Relaxed structures from a DFT study of a Si dangling bond (backed by three Si, a model of the Pb1 centre) near the interface of SiO2 on Si(001) (model 2)

They can include metastable forms and reference structures, such as a clean host or a free molecule. Learned potentials proposed many of the starting structures, and made any amorphous part.

A periodic cell (H11O168Si334, charge +1), relaxed in HSE06:
513
Lattice="12.1738 12.1738 0 -12.1738 12.1738 0 0.0833 -0.0539 29.9199" pbc="T T T"
H -0.068 8.164 0.071
Si -3.121 6.939 0.223
Si -3.252 19.046 0.222
Si -5.145 10.737 0.55
Si 7.01 10.745 0.554
Si 4.106 5.251 0.68
O -4.336 7.913 0.695
O 7.757 7.901 0.653
Si 4.08 17.422 0.676
Si -11.225 12.597 0.832
Si 0.927 12.568 0.841
O -3.563 5.559 0.94
O -3.699 17.686 0.946
Si -2.118 3.004 1.105
O 3.903 6.801 1.085
Si -1.026 7.746 1.106
Si -2.149 15.158 1.121
O 3.865 18.97 1.083
Si 0.012 4.096 1.229
O -10.138 11.424 1.17
O 2.043 11.422 1.172
Si 10.906 11.677 1.24
H -8.646 13.387 1.173
H 3.518 13.388 1.167
Si -7.26 13.92 1.242
Si 4.902 13.923 1.238
Si -1.266 11.627 1.282
Si -0.013 16.231 1.256
Si -1.222 19.796 1.363
Si 7.276 8.83 1.943
O 2.989 9.095 1.904
O 2.982 21.271 1.904
Si -4.858 8.838 1.958
Si -3.439 4.585 2.248
Si -6.014 12.218 2.222
Si 6.144 12.222 2.228
Si 1.13 2.342 2.308
Si 1.132 14.49 2.324
Si -3.493 16.721 2.259
Si 3.54 7.647 2.429
Si -7.443 15.924 2.376
Si 4.73 15.928 2.372
Si 3.553 19.83 2.429
Si -1.099 21.864 2.423
Si -0.13 6.064 2.477
Si -1.182 9.64 2.485
Si -9.64 10.568 2.467
Si 2.512 10.555 2.473
Si -2.255 13.301 2.509
Si 9.924 13.324 2.505
Si -0.077 18.182 2.529
Si -6.578 8 3.523
Si 5.579 7.998 3.531
Si 6.735 16.436 3.537
Si 9.056 9.121 3.565
Si -3.144 9.181 3.636
Si -7.803 11.494 3.624
Si 4.354 11.489 3.626
Si 7.932 12.824 3.638
Si -5.464 16.42 3.572
Si 2.956 2.999 3.688
Si 1.791 6.668 3.709
Si -4.246 12.821 3.657
Si 2.961 15.171 3.69
Si 1.825 18.853 3.746
Si -1.903 5.453 3.835
Si 0.635 10.21 3.841
Si -1.956 17.62 3.832
Si -0.521 1.813 3.886
Si -0.529 13.969 3.891
Si 0.671 22.396 3.853
Si -6.04 6.115 4.901
Si 6.127 6.119 4.91
Si -7.231 9.71 5.027
Si 4.94 9.713 5.029
Si -3.681 10.983 5.033
Si 8.529 10.971 4.984
Si -8.491 13.332 4.978
Si 3.68 13.33 4.983
Si -4.871 14.632 5.012
Si 7.311 14.642 4.994
Si 2.39 4.832 5.055
Si -2.535 7.345 5.055
Si 0.05 12.091 5.142
Si 2.401 16.995 5.07
Si -2.534 19.515 5.059
Si 0.053 24.281 5.137
Si -1.2 3.653 5.168
Si 1.225 8.419 5.176
Si -1.194 15.817 5.162
Si 1.226 20.599 5.194
Si 4.287 5.472 6.315
Si 4.302 17.645 6.316
Si -4.317 6.695 6.41
Si -0.672 7.879 6.438
Si -9.06 9.091 6.416
Si 3.105 9.086 6.41
Si 6.731 10.338 6.385
Si -5.468 10.352 6.417
Si -1.837 11.529 6.412
Si 10.344 11.526 6.401
Si -10.27 12.73 6.421
Si 1.897 12.729 6.421
Si -6.691 13.991 6.365
Si 5.493 13.995 6.351
Si -3.065 15.206 6.43
Si 9.112 15.201 6.427
Si -4.322 18.869 6.415
Si -0.671 20.054 6.445
Si 0.62 4.266 6.492
Si 0.618 16.44 6.494
Si 3.681 7.264 7.748
Si -6.078 12.177 7.747
Si 6.117 12.173 7.722
Si -7.291 15.827 7.72
Si 4.889 15.823 7.719
Si 3.686 19.436 7.749
Si 1.255 2.392 7.769
Si -3.671 4.865 7.766
Si -0.029 6.083 7.821
Si -4.893 8.521 7.772
Si 7.284 8.525 7.771
Si -1.233 9.719 7.785
Si -9.686 10.916 7.78
Si 2.487 10.912 7.775
Si -2.427 13.362 7.76
Si 9.74 13.358 7.754
Si 1.253 14.563 7.771
Si -3.669 17.041 7.77
Si -0.03 18.255 7.825
Si -1.235 21.895 7.785
Si -0.586 1.767 9.109
Si 3.07 3.031 9.116
Si 1.835 6.709 9.121
Si -6.706 7.91 9.135
Si 5.466 7.911 9.13
Si -3.063 9.112 9.125
Si 9.111 9.113 9.127
Si 0.625 10.326 9.113
Si -7.879 11.566 9.126
Si 4.307 11.56 9.105
Si 7.928 12.749 9.106
Si -4.248 12.755 9.108
Si -0.585 13.945 9.117
Si 3.072 15.205 9.111
Si -5.485 16.417 9.125
Si 6.692 16.416 9.125
Si 1.838 18.883 9.121
Si 0.625 22.499 9.113
Si -1.853 5.454 9.153
Si -1.853 17.628 9.159
Si -1.227 3.589 10.452
Si 2.445 4.868 10.451
Si -6.071 6.092 10.473
Si 6.104 6.094 10.471
Si -2.445 7.31 10.487
Si 1.229 8.53 10.503
Si -7.3 9.751 10.489
Si 4.875 9.752 10.483
Si -3.641 10.941 10.484
Si 8.53 10.94 10.486
Si 0.025 12.126 10.505
Si -8.503 13.373 10.491
Si 3.679 13.367 10.478
Si -4.881 14.557 10.46
Si 7.293 14.554 10.458
Si -1.225 15.765 10.459
Si 2.447 17.041 10.45
Si -2.444 19.485 10.489
Si 1.23 20.703 10.503
Si 0.023 24.301 10.504
Si 0.603 4.242 11.775
Si 4.277 5.477 11.807
Si -4.26 6.724 11.846
Si -0.626 7.934 11.846
Si -5.473 10.367 11.833
Si 6.698 10.364 11.833
Si -3.052 15.126 11.805
Si 9.123 15.124 11.801
Si 0.606 16.418 11.777
Si 4.277 17.65 11.809
Si -4.261 18.898 11.847
Si -0.625 20.108 11.847
Si -9.126 9.183 11.86
Si 3.048 9.185 11.856
Si -1.805 11.496 11.863
Si 10.368 11.496 11.862
Si -10.313 12.734 11.866
Si 1.867 12.732 11.86
Si -6.684 13.959 11.86
Si 5.49 13.957 11.857
Si 1.25 2.436 13.124
Si -3.669 4.814 13.075
Si -0.05 6.062 13.114
Si 3.692 7.333 13.126
Si 1.255 14.609 13.121
Si -3.668 16.99 13.078
Si -0.047 18.237 13.116
Si 3.692 19.505 13.128
Si -4.818 8.6 13.205
Si 7.354 8.599 13.206
Si -2.458 13.302 13.198
Si 9.714 13.301 13.197
Si -7.264 15.827 13.162
Si 4.909 15.824 13.16
Si -1.189 9.717 13.313
Si -9.74 10.941 13.338
Si 2.435 10.941 13.336
Si -6.135 12.122 13.256
Si 6.036 12.12 13.254
Si -1.188 21.891 13.313
Si -0.574 1.788 14.432
Si -1.899 5.414 14.445
Si 1.803 6.736 14.355
Si -0.57 13.963 14.431
Si -1.897 17.588 14.447
Si 1.804 18.91 14.359
Si 3.085 3.033 14.476
Si -6.652 7.96 14.493
Si 5.52 7.959 14.493
Si 3.086 15.207 14.478
Si -5.425 16.432 14.513
Si 6.748 16.43 14.511
Si -4.296 12.687 14.585
Si 7.876 12.683 14.582
Si -3.036 9.164 14.688
Si 9.137 9.163 14.687
Si -7.905 11.496 14.737
Si 4.268 11.496 14.739
Si 0.605 10.344 14.753
Si 0.605 22.517 14.754
Si 2.548 4.98 15.659
Si 2.549 17.153 15.663
Si -1.202 3.59 15.759
Si -5.812 6.199 15.785
Si -2.769 7.106 15.84
Si -4.767 14.61 15.838
Si 7.403 14.605 15.834
Si -1.197 15.764 15.76
Si -5.813 18.374 15.787
Si -2.769 19.28 15.84
Si -8.507 13.456 15.94
Si 3.664 13.457 15.943
Si -0.019 0.143 15.998
Si 1.16 8.341 15.951
Si -0.017 12.319 15.998
Si 1.161 20.516 15.953
Si -7.311 9.565 16.099
Si 4.861 9.564 16.1
Si -3.683 10.981 16.142
Si 8.49 10.979 16.142
O -4.3 6.649 16.401
O -4.3 18.824 16.402
Si 0.616 4.481 16.916
Si 0.617 16.656 16.922
Si 4.229 6.032 16.989
Si 4.232 18.207 16.99
Si -0.689 7.279 17.1
Si -0.689 19.455 17.1
Si -2.064 12.446 17.222
Si 10.108 12.442 17.224
Si -6.61 14.162 17.174
Si 5.564 14.159 17.175
Si -2.817 14.769 17.172
Si 9.351 14.766 17.167
Si 3.21 8.212 17.263
Si -10.38 13.096 17.324
Si 1.793 13.099 17.33
Si 3.213 20.388 17.264
Si -5.429 9.969 17.53
Si 6.745 9.963 17.529
O -0.054 5.845 17.555
O -0.054 18.021 17.558
O -6.857 15.518 18.033
O 5.325 15.517 18.034
H -10.011 11.972 18.22
H 2.164 11.974 18.222
O -6.165 13.031 18.241
O 6.002 13.024 18.24
Si 1.465 3.013 18.486
O -0.846 8.058 18.505
Si 1.469 15.192 18.495
O -0.846 20.239 18.503
O -3.054 3.352 18.627
O -3.031 15.525 18.637
Si 4.274 4.408 18.661
Si 4.283 16.583 18.662
O 2.991 8.492 18.87
O 2.997 20.673 18.871
O 2.899 3.613 18.994
Si -6.152 11.621 19.01
Si 6.017 11.613 19.008
O 2.908 15.788 18.994
O -2.222 10.167 19.139
O 9.935 10.161 19.149
Si -4.891 8.412 19.341
Si 7.282 8.403 19.34
O -3.34 7.872 19.413
Si -1.662 11.662 19.381
Si 10.501 11.655 19.385
O -3.341 20.033 19.41
O -5.915 7.143 19.488
O 6.257 7.137 19.49
Si -1.92 8.644 19.531
Si -1.925 20.812 19.532
O -7.632 11.383 19.629
O 4.536 11.369 19.624
O 0.493 2.959 19.779
O -0.097 11.717 19.842
O 0.508 15.149 19.797
O -0.107 23.872 19.848
O 4.88 4.943 20.058
O 4.89 17.119 20.059
O -5.096 11.709 20.239
O 7.068 11.703 20.241
Si -3.249 15.384 20.24
Si 8.907 15.379 20.23
Si 2.934 8.311 20.479
O -4.25 14.155 20.522
O 7.902 14.153 20.514
Si 2.942 20.491 20.48
Si 5.381 6.363 20.632
H -5.113 9.231 20.553
H 7.066 9.225 20.552
O -2.513 12.238 20.633
O 9.649 12.238 20.632
Si 5.387 18.541 20.631
O -9.842 12.194 20.799
O 2.338 12.201 20.806
O -1.847 2.892 20.924
O 1.442 7.888 20.932
O -1.829 15.091 20.947
O 1.447 20.08 20.935
O -3.923 4.493 20.968
O 4.072 7.26 20.979
O -1.191 8.658 20.96
Si -8.518 11.266 20.969
Si 3.654 11.258 20.967
Si -4.035 12.636 21.017
Si 8.126 12.636 21.014
O -3.921 16.669 20.971
O 4.073 19.433 20.978
O -1.195 20.819 20.961
Si -0.266 2.771 21.18
O -8.928 9.728 21.184
O 3.227 9.725 21.18
Si -11.419 12.117 21.166
Si 0.76 12.125 21.167
Si -0.248 14.96 21.201
Si 0.026 7.907 21.714
Si 0.031 20.084 21.716
O 0.185 1.332 21.751
O -0.47 6.379 21.817
O 0.195 13.513 21.76
O -0.44 18.549 21.824
O -5.857 5.996 21.912
O -5.866 18.159 21.913
O -7.635 11.697 22.242
O 4.547 11.678 22.237
O 0.118 3.862 22.288
O 0.627 11.002 22.291
O 0.151 16.044 22.315
Si -4.839 16.953 22.289
Si 7.343 16.963 22.29
O 0.63 23.177 22.301
H -4.217 12.49 22.462
H 7.946 12.496 22.461
O -5.597 15.585 22.736
O 6.578 15.601 22.744
Si -0.176 5.289 22.955
Si -0.166 17.471 22.977
O 0.125 8.642 23.163
O 0.117 20.819 23.166
O -3.929 5.22 23.571
Si 0.044 10.214 23.552
O -3.946 17.383 23.577
Si 0.043 22.389 23.56
O 1.134 5.787 23.733
O -7.204 13.735 23.744
O 4.977 13.731 23.72
O -1.469 10.735 23.802
O 10.707 10.744 23.815
Si -7.574 12.172 23.776
Si 4.604 12.169 23.765
O 1.105 17.998 23.802
O -1.37 5.294 24.025
O -1.388 17.47 24.013
Si -6.071 14.817 24.08
Si 6.09 14.826 24.078
O 3.156 11.924 24.44
O -9.019 11.912 24.452
Si -2.763 4.794 24.616
O -6.456 11.391 24.624
O 5.72 11.392 24.624
Si -2.772 16.96 24.611
O -2.639 3.183 24.751
O -3.968 10.617 24.796
O 8.208 10.617 24.802
O -4.854 14.046 24.836
O 7.306 14.066 24.846
O -2.636 15.352 24.75
O 0.967 10.503 24.856
O 0.965 22.666 24.867
O 3.216 5.227 25.026
O 5.592 6.353 24.968
O -5.865 8.873 24.972
O 6.316 8.872 24.971
Si -2.452 11.093 25.032
Si 9.719 11.1 25.042
O 5.404 15.913 25.045
O 5.589 18.524 24.962
O -6.714 15.917 25.061
O 3.192 17.444 25.087
Si 1.634 5.411 25.203
O -2.531 12.709 25.221
O 9.629 12.715 25.23
Si 1.607 17.588 25.262
Si -5.452 10.383 25.359
Si 6.721 10.384 25.36
Si -3.352 14.088 25.446
Si 8.811 14.099 25.45
Si 4.724 5.094 25.493
Si -9.799 10.979 25.503
Si 2.371 10.999 25.496
Si 4.714 17.278 25.503
O 0.96 3.989 25.635
O 0.962 16.139 25.635
Si -6.149 7.594 25.894
Si 6.023 7.598 25.896
O -8.89 9.707 25.914
O 3.286 9.733 25.916
O -3.002 5.469 26.073
O -3.002 17.639 26.07
O 1.264 6.628 26.209
O -1.859 10.205 26.243
O 10.313 10.206 26.253
O 1.207 18.745 26.334
O -9.282 14.611 26.552
O -4.828 7.236 26.749
Si 1.37 2.917 26.781
O 7.345 7.235 26.757
O 2.84 14.63 26.754
O 0.432 1.572 26.854
O -7.349 7.896 26.933
O 4.826 7.91 26.932
O -10.061 11.754 26.892
O 2.105 11.797 26.869
O 0.393 13.772 26.908
Si 1.312 15.126 26.852
O -5.519 10.537 26.99
O 6.651 10.536 26.991
O -3.407 14.385 27.033
O 8.754 14.395 27.036
O 4.717 5.14 27.111
O 4.739 17.318 27.118
H -8.561 14.808 27.155
Si -3.913 6.024 27.287
Si -8.459 8.991 27.305
Si 3.71 9.002 27.301
H 3.573 14.948 27.285
Si -3.931 18.177 27.273
O -0.162 8.515 27.513
Si 1.077 7.436 27.598
Si -1.049 9.887 27.588
O -0.175 20.711 27.603
Si -1.067 22.082 27.612
Si -11.285 12.419 27.694
Si 0.882 12.425 27.702
Si 1.058 19.63 27.68
O -4.893 16.963 27.76
O 7.301 16.982 27.789
O 2.411 8.295 27.947
O -0.173 11.218 27.892
O -0.194 23.414 27.906
O 2.415 20.469 27.966
O -6.774 15.072 28.093
O 5.418 15.088 28.102
Si -6.428 16.661 28.15
O 1.171 3.697 28.165
O 1.017 16.009 28.163
Si 5.766 16.676 28.163
O -7.756 10.032 28.34
O 4.409 10.042 28.341
O -6.695 12.449 28.292
O 5.49 12.458 28.289
Si -6.349 10.854 28.369
Si 5.816 10.861 28.365
O -3.041 6.591 28.535
O -2.894 12.328 28.533
O 9.251 12.328 28.523
Si -3.316 13.888 28.548
Si 8.852 13.897 28.549
O -3.062 18.723 28.547
O 0.901 6.282 28.74
O -2.174 9.79 28.775
O -2.197 21.97 28.791
O 0.841 18.57 28.916
Si -6.334 13.832 29.052
Si 5.843 13.841 29.055
O -10.888 12.921 29.186
O 1.27 12.915 29.201
Si 1.299 4.799 29.312
O -4.741 13.982 29.294
O 7.434 13.993 29.311
O -2.319 2.638 29.422
O -2.334 14.822 29.432
Si 1.248 17.031 29.367
Si -2.784 11.088 29.604
Si 9.358 11.1 29.604
O -6.704 17.282 29.605
O 5.452 17.291 29.614
O 2.856 4.75 29.803
O 2.823 16.933 29.785
